Relaxed structures: RbMgHBr2

In RbMgHBr2, every Rb atom was replaced by K or Ag. Each began in the structure of RbMgHBr2, and the atoms and the lattice relaxed within its symmetry.

KMgHBr2 (Pmmm), held on the lattice of RbMgHBr2, relaxed in PBEsol (VASP):
{"group": "Pmmm", "cell": {"a": 3.856, "b": 4.017, "c": 7.726}, "sites": [["Br", "2s", 0.5, 0, 0.2504], ["H", "1e", 0, 0.5, 0], ["K", "1g", 0, 0.5, 0.5], ["Mg", "1f", 0.5, 0.5, 0]]}
